Relaxed surfaces of PdNi2Co15 (P-31m)

Miller indices refer to the conventional cell with roughly a = 6.9 Å, c = 4.9 Å. A slab's termination, or an adsorbate's site, needn't be the most stable one. Unless it was free, the lattice is the bulk crystal's, which may come from another functional.

A (10-10) slab (60 Co, 8 Ni and 4 Pd atoms, net moment 121.9 μB), relaxed in r2SCAN with the first 24 atoms held:
72
Lattice="6.8924 0 0 0 9.7897 0 0 0 24.2436" pbc="T T F"
Pd 3.446 0 11.135
Co 5.815 0.921 11.135
Co 1.166 1.552 11.135
Co 3.446 2.447 11.135
Co 5.726 3.343 11.135
Co 1.077 3.974 11.135
Pd 3.446 4.895 11.135
Co 5.815 5.816 11.135
Co 1.166 6.447 11.135
Co 3.446 7.342 11.135
Co 5.726 8.238 11.135
Co 1.077 8.869 11.135
Ni 0 0 13.124
Co 4.586 1.552 13.109
Co 0 2.447 13.124
Co 2.306 3.343 13.109
Ni 0 4.895 13.124
Co 4.586 6.447 13.109
Co 0 7.342 13.124
Co 2.306 8.238 13.109
Co 2.262 0.921 13.186
Co 4.631 3.974 13.186
Co 2.262 5.816 13.186
Co 4.631 8.869 13.186
Co 1.136 0.903 7.122
Co 5.765 4.018 7.119
Co 1.136 5.798 7.122
Co 5.765 8.912 7.119
Co 5.758 1.583 7.18
Co 1.143 3.34 7.181
Co 5.758 6.477 7.18
Co 1.143 8.235 7.181
Ni 3.45 0.012 7.338
Ni 3.45 4.907 7.338
Co 3.452 2.46 7.372
Co 3.452 7.354 7.372
Ni 0.007 0.009 9.097
Co 2.264 1.2 9.105
Co 0.008 2.456 9.117
Co 4.641 3.719 9.102
Ni 0.007 4.904 9.097
Co 2.264 6.095 9.105
Co 0.008 7.351 9.117
Co 4.641 8.614 9.102
Co 4.628 1.319 9.166
Co 2.275 3.599 9.166
Co 4.628 6.214 9.166
Co 2.275 8.494 9.166
Ni 3.537 0.051 15.063
Co 5.822 0.913 15.113
Co 1.164 1.705 15.08
Co 3.458 2.497 15.119
Co 5.784 3.359 15.13
Co 1.195 4.159 15.14
Ni 3.537 4.946 15.063
Co 5.822 5.808 15.113
Co 1.164 6.6 15.08
Co 3.458 7.392 15.119
Co 5.784 8.254 15.13
Co 1.195 9.053 15.14
Co 2.205 0.671 16.948
Co 2.205 5.566 16.948
Co 4.47 1.413 16.98
Co 6.757 2.222 17.007
Co 2.138 3.097 17.027
Co 4.385 3.839 17.023
Co 4.47 6.308 16.98
Co 6.757 7.117 17.007
Co 2.138 7.992 17.027
Co 4.385 8.734 17.023
Pd 6.751 4.678 17.3
Pd 6.751 9.573 17.3

A (11-20) slab (45 Co, 6 Ni and 3 Pd atoms, net moment 90.8 μB), relaxed in r2SCAN with the first 18 atoms held:
54
Lattice="4.8949 0 0 0 11.938 0 0 0 23.5411" pbc="T T F"
Co 1.552 1.974 10.649
Co 3.974 5.969 10.586
Co 1.552 9.964 10.649
Co 3.974 2.051 10.693
Co 1.552 5.969 10.675
Co 3.974 9.887 10.693
Co 3.343 0 11.789
Co 0.921 3.918 11.771
Co 3.343 3.995 11.815
Co 3.343 7.943 11.815
Co 0.921 8.02 11.771
Co 0.921 0 11.877
Ni 0 1.99 12.955
Co 2.447 1.99 12.955
Pd 0 5.969 12.955
Co 2.447 5.969 12.955
Ni 0 9.948 12.955
Co 2.447 9.948 12.955
Co 3.819 0 7.402
Co 1.406 0 7.46
Co 1.413 3.992 7.56
Co 3.854 4.006 7.554
Co 1.413 7.946 7.56
Co 3.854 7.932 7.554
Co 0.234 2.04 8.164
Co 0.234 9.898 8.164
Co 2.708 1.99 8.268
Co 0.232 5.969 8.312
Co 2.688 5.969 8.317
Co 2.708 9.948 8.268
Co 2.536 0 9.547
Pd 0.083 0 9.593
Ni 0.137 3.963 9.596
Co 2.566 3.975 9.598
Ni 0.137 7.975 9.596
Co 2.566 7.963 9.598
Co 1.4 3.973 14.031
Co 1.4 7.965 14.031
Co 1.383 0 14.079
Co 3.838 0 14.056
Co 3.813 3.94 14.08
Co 3.813 7.998 14.08
Co 1.308 2.014 15.302
Co 3.733 1.991 15.304
Co 3.724 5.969 15.343
Co 1.308 9.924 15.302
Co 3.733 9.947 15.304
Co 1.303 5.969 15.361
Co 2.562 0 16.081
Ni 0.111 3.98 16.145
Co 2.561 3.971 16.073
Ni 0.111 7.958 16.145
Co 2.561 7.967 16.073
Pd 0.11 0 16.429

A (21-30) slab (75 Co, 10 Ni and 5 Pd atoms, net moment 152.9 μB), relaxed in r2SCAN with the first 36 atoms held:
90
Lattice="4.8949 0 0 0 18.2356 0 0 0 25.5776" pbc="T T F"
Co 3.974 12.578 10.836
Co 3.343 0.431 10.889
Pd 0 6.513 10.906
Co 2.447 6.513 10.906
Co 1.552 12.595 10.923
Co 0.921 0.448 10.976
Co 0.921 14.816 11.611
Ni 0 2.605 11.658
Co 2.447 2.605 11.658
Co 1.552 8.667 11.652
Co 3.974 8.751 11.681
Co 3.343 14.749 11.669
Co 1.552 4.789 12.398
Co 0.921 10.787 12.387
Co 3.343 10.871 12.416
Ni 0 16.933 12.41
Co 2.447 16.933 12.41
Co 3.974 4.722 12.457
Co 3.974 0.855 13.092
Co 3.343 6.944 13.145
Co 1.552 0.872 13.179
Co 0.921 6.96 13.232
Pd 0 13.025 13.162
Co 2.447 13.025 13.162
Co 3.343 3.026 13.926
Co 0.921 3.093 13.867
Ni 0 9.118 13.914
Co 2.447 9.118 13.914
Co 1.552 15.18 13.908
Co 3.974 15.264 13.937
Co 0.921 17.3 14.643
Ni 0 5.21 14.666
Co 2.447 5.21 14.666
Co 3.974 11.235 14.713
Co 1.552 11.302 14.654
Co 3.343 17.384 14.672
Co 1.939 13.785 7.266
Co 4.367 13.77 7.319
Co 1.093 15.872 7.897
Co 4.072 10.048 8.046
Co 3.521 15.928 7.978
Ni 0.077 3.967 8.125
Co 1.631 10.101 8.103
Co 2.499 3.904 8.195
Pd 0.073 18.174 8.535
Co 3.892 6.073 8.596
Co 3.245 12.131 8.631
Co 0.788 12.218 8.61
Co 1.507 6.069 8.73
Co 2.525 18.096 8.736
Co 3.896 2.16 9.329
Co 0.811 8.296 9.26
Co 1.499 2.057 9.365
Co 3.24 8.25 9.363
Co 2.452 14.33 9.427
Ni 4.886 14.407 9.495
Co 1.115 4.234 10.173
Co 3.546 4.333 10.202
Ni 0.063 10.44 10.188
Co 2.49 10.423 10.228
Co 1.477 16.519 10.158
Co 3.906 16.517 10.202
Co 2.403 1.312 15.45
Co 1.354 7.429 15.393
Co 3.807 7.436 15.386
Co 1.101 13.454 15.437
Co 3.506 13.47 15.389
Pd 4.851 1.258 15.461
Co 1.325 3.461 16.119
Co 3.765 3.505 16.141
Ni 0.051 15.555 16.078
Co 2.476 15.591 16.178
Co 3.452 9.643 16.267
Co 1.039 9.667 16.271
Ni 0 11.861 16.849
Co 2.449 11.875 16.811
Co 3.587 5.672 16.927
Co 1.559 17.774 16.932
Co 1.168 5.646 16.964
Co 3.978 17.65 17.076
Co 2.426 7.769 17.393
Co 3.392 1.689 17.627
Co 1.354 13.964 17.641
Co 3.819 14.013 17.644
Co 0.997 1.726 17.743
Pd 4.864 7.832 17.712
Co 2.444 3.89 18.098
Ni 4.871 3.868 18.172
Co 0.411 16.067 18.297
Co 2.837 16.051 18.383

A (0001) slab (45 Co, 6 Ni and 3 Pd atoms, net moment 92 μB), relaxed in r2SCAN with the first 18 atoms held:
54
Lattice="6.8924 0 0 -3.4462 5.969 0 0 0 28.0434" pbc="T T F"
Pd 0 0 12.035
Ni 3.446 1.99 12.035
Ni 0 3.979 12.035
Co 2.369 0 12.956
Co -1.184 2.051 12.956
Co 2.262 3.918 12.956
Co 4.613 0 13.587
Co 1.14 1.974 13.587
Co -2.306 3.995 13.587
Co 0 0 14.482
Co 3.446 1.99 14.482
Co 0 3.979 14.482
Co 2.28 0 15.378
Co -1.14 1.974 15.378
Co 2.306 3.995 15.378
Co 4.524 0 16.009
Co 1.184 2.051 16.009
Co -2.262 3.918 16.009
Pd 0 0 7.04
Ni 3.446 1.99 7.295
Ni 0 3.979 7.295
Co 2.339 0 8.188
Co -1.169 2.026 8.188
Co 2.277 3.943 8.188
Co 4.603 0 8.621
Co 1.144 1.982 8.621
Co -2.302 3.987 8.621
Co 0 0 9.513
Co 3.446 1.99 9.605
Co 0 3.979 9.605
Co 2.268 0 10.529
Co -1.134 1.964 10.529
Co 2.312 4.005 10.529
Co 4.524 0 11.074
Co 1.184 2.051 11.074
Co -2.262 3.918 11.074
Pd 0 0 17.005
Ni 3.446 1.99 16.968
Ni 0 3.979 16.968
Co 2.386 0 17.777
Co -1.193 2.066 17.777
Co 2.253 3.903 17.777
Co 4.626 0 18.447
Co 1.133 1.963 18.447
Co -2.313 4.006 18.447
Co 3.446 1.99 19.503
Co 0 3.979 19.503
Co 0 0 19.624
Co 2.306 0 20.103
Co -1.153 1.997 20.103
Co 2.293 3.972 20.103
Co 4.598 0 20.782
Co 1.147 1.987 20.782
Co -2.299 3.982 20.782
